Relaxed structures from a DFT study of F at the Σ5 (001) twist grain boundary in fcc Ir

They can include metastable forms and reference structures, such as a clean host or a free molecule. Learned potentials proposed many of the starting structures, and made any amorphous part.

A slab (1 F and 140 Ir atoms), relaxed in r2SCAN with the first 20 atoms held:
141
Lattice="6.0794 6.0794 0 -6.0794 6.0794 0 0 0 38.07" pbc="T T F"
Ir -0.622 1.843 17.868
Ir -3.026 3.053 17.868
Ir 3.053 3.053 17.868
Ir 0.588 4.247 17.868
Ir -1.816 5.457 17.868
Ir 4.263 5.458 17.868
Ir -0.622 7.922 17.868
Ir 0.588 10.327 17.868
Ir -4.258 6.689 18.172
Ir 1.821 6.69 18.172
Ir -1.219 3.65 19.899
Ir -1.219 9.73 19.899
Ir 0.013 1.208 20.204
Ir 2.418 2.418 20.204
Ir -4.856 4.882 20.204
Ir 1.223 4.883 20.204
Ir -2.451 6.092 20.204
Ir 3.628 6.093 20.204
Ir 0.013 7.287 20.204
Ir 2.418 8.497 20.204
F 3.037 3.038 4.483
Ir 3.038 3.043 6.405
Ir -0.616 1.828 6.504
Ir -3.041 3.043 6.507
Ir 0.57 4.272 6.501
Ir -1.827 5.466 6.504
Ir 4.269 5.511 6.5
Ir -4.273 6.652 6.498
Ir 1.824 6.697 6.502
Ir -0.573 7.889 6.501
Ir 0.613 10.335 6.504
Ir -0.001 0.004 8.324
Ir 1.237 2.44 8.288
Ir -1.216 3.646 8.326
Ir 2.436 4.847 8.288
Ir -3.648 4.869 8.329
Ir -0.001 6.083 8.325
Ir -2.442 7.315 8.288
Ir 3.643 7.293 8.328
Ir 1.214 8.518 8.329
Ir -1.238 9.723 8.284
Ir -0.605 1.828 10.249
Ir 0.609 4.259 10.249
Ir -1.828 5.478 10.249
Ir -0.613 7.905 10.25
Ir 0.602 10.335 10.249
Ir -3.041 3.041 10.251
Ir 3.038 3.041 10.252
Ir 4.254 5.47 10.25
Ir -4.258 6.693 10.256
Ir 1.824 6.686 10.254
Ir 1.208 2.433 12.181
Ir -1.217 3.653 12.172
Ir -3.646 4.868 12.18
Ir 2.437 4.865 12.181
Ir -0.001 6.074 12.179
Ir -2.436 7.306 12.181
Ir 3.647 7.304 12.18
Ir 1.205 8.509 12.18
Ir -1.219 9.73 12.173
Ir -0.001 12.154 12.18
Ir -0.612 1.819 14.096
Ir 3.026 3.045 14.098
Ir 0.616 4.257 14.096
Ir -1.826 5.484 14.097
Ir 4.257 5.484 14.097
Ir -4.26 6.689 14.102
Ir 1.824 6.69 14.101
Ir -0.612 7.894 14.097
Ir 3.026 9.125 14.093
Ir 0.616 10.332 14.096
Ir 1.214 2.424 16.036
Ir -1.219 3.65 15.995
Ir -3.652 4.876 16.035
Ir 2.427 4.877 16.036
Ir -6.071 6.083 16.037
Ir 0.009 6.083 16.036
Ir -2.446 7.297 16.036
Ir 3.634 7.297 16.036
Ir 1.214 8.503 16.035
Ir -1.219 9.73 15.995
Ir -1.825 1.839 22.036
Ir 0.595 3.042 22.036
Ir -3.033 4.258 22.036
Ir 3.047 4.258 22.036
Ir -0.613 5.462 22.036
Ir -1.825 7.918 22.035
Ir 0.595 9.122 22.036
Ir -0.613 11.542 22.036
Ir -4.259 6.69 22.076
Ir 1.821 6.69 22.077
Ir -0.014 1.216 23.976
Ir 2.426 2.445 23.975
Ir -1.219 3.65 23.971
Ir 1.215 4.856 23.975
Ir -2.424 6.085 23.976
Ir 3.655 6.085 23.976
Ir -0.014 7.295 23.976
Ir 2.427 8.524 23.975
Ir -1.219 9.73 23.971
Ir 1.215 10.936 23.975
Ir 0.604 3.035 25.89
Ir -3.042 4.266 25.89
Ir 3.038 4.265 25.89
Ir -0.604 5.473 25.891
Ir -4.259 6.69 25.899
Ir 1.821 6.69 25.899
Ir -1.834 7.907 25.891
Ir 4.245 7.907 25.891
Ir 0.604 9.115 25.89
Ir -0.604 11.552 25.891
Ir -0.003 1.219 27.82
Ir 2.429 2.435 27.82
Ir -1.219 3.65 27.814
Ir -4.867 4.866 27.82
Ir 1.212 4.866 27.82
Ir -2.434 6.082 27.82
Ir 3.645 6.082 27.82
Ir -0.003 7.298 27.82
Ir 2.429 8.514 27.82
Ir -1.219 9.73 27.814
Ir -1.825 1.827 29.759
Ir 0.604 3.044 29.759
Ir -3.042 4.256 29.759
Ir 3.037 4.256 29.759
Ir -0.613 5.474 29.759
Ir 5.466 5.474 29.759
Ir -4.259 6.69 29.761
Ir 1.821 6.69 29.761
Ir -1.825 7.906 29.759
Ir 0.604 9.124 29.759
Ir -0.002 1.218 31.575
Ir 2.428 2.434 31.575
Ir -1.219 3.65 31.577
Ir -4.866 4.866 31.575
Ir 1.214 4.866 31.575
Ir -2.436 6.083 31.575
Ir 3.644 6.083 31.575
Ir -0.002 7.298 31.575
Ir 2.428 8.514 31.575
Ir -1.219 9.73 31.577

A slab (1 F and 139 Ir atoms), relaxed in r2SCAN with the first 20 atoms held:
140
Lattice="6.0794 6.0794 0 -6.0794 6.0794 0 0 0 38.07" pbc="T T F"
Ir -0.622 1.843 17.868
Ir -3.026 3.053 17.868
Ir 3.053 3.053 17.868
Ir 0.588 4.247 17.868
Ir -1.816 5.457 17.868
Ir 4.263 5.458 17.868
Ir -0.622 7.922 17.868
Ir 0.588 10.327 17.868
Ir -4.258 6.689 18.172
Ir 1.821 6.69 18.172
Ir -1.219 3.65 19.899
Ir -1.219 9.73 19.899
Ir 0.013 1.208 20.204
Ir 2.418 2.418 20.204
Ir -4.856 4.882 20.204
Ir 1.223 4.883 20.204
Ir -2.451 6.092 20.204
Ir 3.628 6.093 20.204
Ir 0.013 7.287 20.204
Ir 2.418 8.497 20.204
F 0.225 2.851 4.946
Ir -0.712 1.766 6.455
Ir 0.667 4.306 6.472
Ir -1.796 5.473 6.529
Ir 4.275 5.482 6.527
Ir 1.826 6.706 6.531
Ir -0.624 7.885 6.532
Ir 3.006 9.134 6.535
Ir -2.967 9.187 6.524
Ir 0.594 10.276 6.529
Ir 1.24 2.399 8.267
Ir -1.218 3.646 8.324
Ir -3.671 4.91 8.285
Ir 2.427 4.859 8.344
Ir -6.037 6.11 8.284
Ir 0.004 6.052 8.325
Ir -2.473 7.283 8.295
Ir 3.673 7.306 8.336
Ir 1.212 8.512 8.361
Ir -1.216 9.729 8.353
Ir -0.597 1.831 10.247
Ir -1.83 5.471 10.243
Ir -4.261 6.693 10.233
Ir -3.046 9.111 10.246
Ir 0.6 10.352 10.245
Ir -3.04 3.039 10.252
Ir 0.605 4.251 10.256
Ir 4.253 5.479 10.261
Ir 1.807 6.684 10.262
Ir -0.613 7.906 10.263
Ir 0 0 12.182
Ir 1.21 2.432 12.184
Ir -1.219 3.649 12.173
Ir -3.643 4.87 12.18
Ir 2.447 4.868 12.179
Ir -0.002 6.06 12.178
Ir -2.438 7.299 12.177
Ir 3.64 7.319 12.174
Ir 1.196 8.515 12.174
Ir -1.223 9.731 12.174
Ir -0.614 1.818 14.097
Ir 3.029 3.044 14.1
Ir 0.621 4.254 14.099
Ir -1.822 5.482 14.095
Ir 4.255 5.485 14.095
Ir -4.259 6.689 14.102
Ir 1.822 6.691 14.098
Ir -0.614 7.894 14.098
Ir 3.022 9.127 14.097
Ir 0.613 10.334 14.097
Ir 1.214 2.423 16.035
Ir -1.219 3.65 15.998
Ir -3.652 4.877 16.036
Ir 2.429 4.879 16.036
Ir -6.073 6.083 16.036
Ir 0.009 6.081 16.035
Ir -2.446 7.296 16.036
Ir 3.633 7.299 16.034
Ir 1.213 8.502 16.035
Ir -1.219 9.73 15.999
Ir -1.825 1.839 22.036
Ir 0.595 3.042 22.036
Ir -3.033 4.258 22.036
Ir 3.046 4.258 22.036
Ir -0.613 5.462 22.036
Ir -1.825 7.918 22.036
Ir 0.594 9.122 22.036
Ir -0.613 11.542 22.036
Ir -4.259 6.69 22.077
Ir 1.821 6.69 22.077
Ir -0.014 1.216 23.976
Ir 2.426 2.445 23.975
Ir -1.219 3.65 23.971
Ir 1.215 4.856 23.976
Ir -2.425 6.085 23.976
Ir 3.655 6.085 23.976
Ir -0.014 7.295 23.976
Ir 2.426 8.524 23.975
Ir -1.219 9.73 23.971
Ir 1.215 10.936 23.975
Ir 0.604 3.035 25.891
Ir -3.042 4.265 25.891
Ir 3.037 4.266 25.891
Ir -0.604 5.473 25.891
Ir -4.259 6.69 25.899
Ir 1.821 6.69 25.899
Ir -1.834 7.907 25.891
Ir 4.245 7.907 25.891
Ir 0.603 9.115 25.891
Ir -0.604 11.552 25.891
Ir -0.004 1.219 27.821
Ir 2.429 2.435 27.82
Ir -1.219 3.65 27.814
Ir 1.212 4.866 27.82
Ir -2.435 6.082 27.821
Ir 3.645 6.082 27.821
Ir -0.004 7.298 27.821
Ir 2.429 8.514 27.82
Ir -1.219 9.73 27.815
Ir 1.212 10.945 27.82
Ir -1.825 1.827 29.76
Ir 0.604 3.044 29.759
Ir -3.042 4.256 29.759
Ir 3.037 4.256 29.759
Ir -0.613 5.474 29.76
Ir 5.466 5.474 29.76
Ir -4.259 6.69 29.761
Ir 1.821 6.69 29.761
Ir -1.825 7.906 29.76
Ir 0.604 9.124 29.759
Ir -0.002 1.218 31.576
Ir 2.428 2.434 31.575
Ir -1.219 3.65 31.577
Ir -4.866 4.866 31.575
Ir 1.213 4.866 31.575
Ir -2.436 6.083 31.576
Ir 3.644 6.083 31.576
Ir -0.003 7.298 31.576
Ir 2.428 8.514 31.575
Ir -1.219 9.73 31.577

A slab (1 F and 139 Ir atoms), relaxed in r2SCAN with the first 20 atoms held:
140
Lattice="6.0794 6.0794 0 -6.0794 6.0794 0 0 0 38.07" pbc="T T F"
Ir -0.622 1.843 17.868
Ir -3.026 3.053 17.868
Ir 3.053 3.053 17.868
Ir 0.588 4.247 17.868
Ir -1.816 5.457 17.868
Ir 4.263 5.458 17.868
Ir -0.622 7.922 17.868
Ir 0.588 10.327 17.868
Ir -4.258 6.689 18.172
Ir 1.821 6.69 18.172
Ir -1.219 3.65 19.899
Ir -1.219 9.73 19.899
Ir 0.013 1.208 20.204
Ir 2.418 2.418 20.204
Ir -4.856 4.882 20.204
Ir 1.223 4.883 20.204
Ir -2.451 6.092 20.204
Ir 3.628 6.093 20.204
Ir 0.013 7.287 20.204
Ir 2.418 8.497 20.204
F 0.34 1.357 4.88
Ir -0.67 1.843 6.445
Ir -3.052 3.058 6.528
Ir 3.059 3.101 6.528
Ir 0.645 4.279 6.532
Ir -1.771 5.465 6.524
Ir 4.258 5.459 6.526
Ir 1.823 6.689 6.531
Ir -0.63 7.878 6.529
Ir 0.596 10.264 6.52
Ir 1.23 2.393 8.28
Ir -1.201 3.621 8.309
Ir -3.658 4.905 8.278
Ir -6.037 6.093 8.275
Ir -2.481 7.278 8.283
Ir 3.681 7.3 8.321
Ir 1.221 8.515 8.348
Ir -1.212 9.722 8.345
Ir 2.443 4.872 8.359
Ir -0.009 6.079 8.356
Ir -0.599 1.827 10.248
Ir -4.256 6.686 10.235
Ir -3.047 9.107 10.243
Ir 0.604 10.353 10.241
Ir -3.037 3.043 10.255
Ir 0.604 4.256 10.254
Ir -1.836 5.477 10.259
Ir 4.253 5.478 10.259
Ir 1.813 6.689 10.261
Ir -0.612 7.904 10.256
Ir 1.208 2.431 12.182
Ir -1.22 3.648 12.172
Ir -3.647 4.866 12.18
Ir 2.45 4.868 12.177
Ir 0.003 6.06 12.177
Ir -2.439 7.302 12.182
Ir 3.641 7.319 12.176
Ir 1.194 8.515 12.174
Ir -1.221 9.732 12.172
Ir 0 12.157 12.181
Ir -0.613 1.819 14.097
Ir 3.031 3.043 14.096
Ir 0.623 4.253 14.098
Ir -1.821 5.481 14.094
Ir 4.255 5.487 14.098
Ir -4.257 6.688 14.102
Ir 1.821 6.69 14.099
Ir -0.612 7.894 14.096
Ir 3.02 9.126 14.096
Ir 0.611 10.335 14.1
Ir 1.215 2.424 16.034
Ir -1.219 3.65 15.998
Ir -3.652 4.876 16.035
Ir 2.43 4.878 16.036
Ir -6.072 6.084 16.036
Ir 0.009 6.081 16.035
Ir -2.445 7.296 16.035
Ir 3.634 7.299 16.035
Ir 1.213 8.501 16.035
Ir -1.219 9.73 16
Ir -1.825 1.838 22.036
Ir 0.595 3.043 22.036
Ir -3.033 4.258 22.036
Ir 3.046 4.258 22.036
Ir -0.613 5.462 22.036
Ir -1.825 7.918 22.036
Ir 0.595 9.122 22.036
Ir -0.613 11.542 22.036
Ir -4.259 6.69 22.077
Ir 1.821 6.69 22.077
Ir -0.014 1.216 23.976
Ir 2.426 2.445 23.976
Ir -1.219 3.65 23.971
Ir 1.215 4.856 23.976
Ir -2.424 6.085 23.976
Ir 3.655 6.085 23.976
Ir -0.014 7.295 23.976
Ir 2.426 8.524 23.976
Ir -1.219 9.73 23.971
Ir 1.215 10.936 23.976
Ir 0.604 3.035 25.891
Ir -3.042 4.265 25.891
Ir 3.038 4.266 25.891
Ir -0.604 5.473 25.891
Ir -4.259 6.69 25.899
Ir 1.821 6.69 25.899
Ir -1.834 7.907 25.892
Ir 4.245 7.907 25.891
Ir 0.604 9.115 25.891
Ir -0.604 11.552 25.891
Ir -0.004 1.219 27.821
Ir 2.429 2.435 27.82
Ir -1.219 3.65 27.815
Ir 1.212 4.866 27.821
Ir -2.435 6.082 27.821
Ir 3.645 6.082 27.821
Ir -0.004 7.298 27.821
Ir 2.429 8.514 27.821
Ir -1.219 9.73 27.815
Ir 1.212 10.945 27.82
Ir -1.825 1.827 29.76
Ir 0.604 3.044 29.76
Ir -3.042 4.256 29.76
Ir 3.037 4.256 29.76
Ir -0.613 5.474 29.76
Ir 5.466 5.474 29.76
Ir -4.259 6.69 29.761
Ir 1.821 6.69 29.761
Ir -1.825 7.906 29.76
Ir 0.604 9.124 29.76
Ir -0.002 1.218 31.576
Ir 2.428 2.434 31.576
Ir -1.219 3.65 31.578
Ir -4.866 4.866 31.576
Ir 1.214 4.866 31.576
Ir -2.436 6.083 31.576
Ir 3.644 6.083 31.576
Ir -0.002 7.298 31.576
Ir 2.428 8.514 31.576
Ir -1.219 9.73 31.578
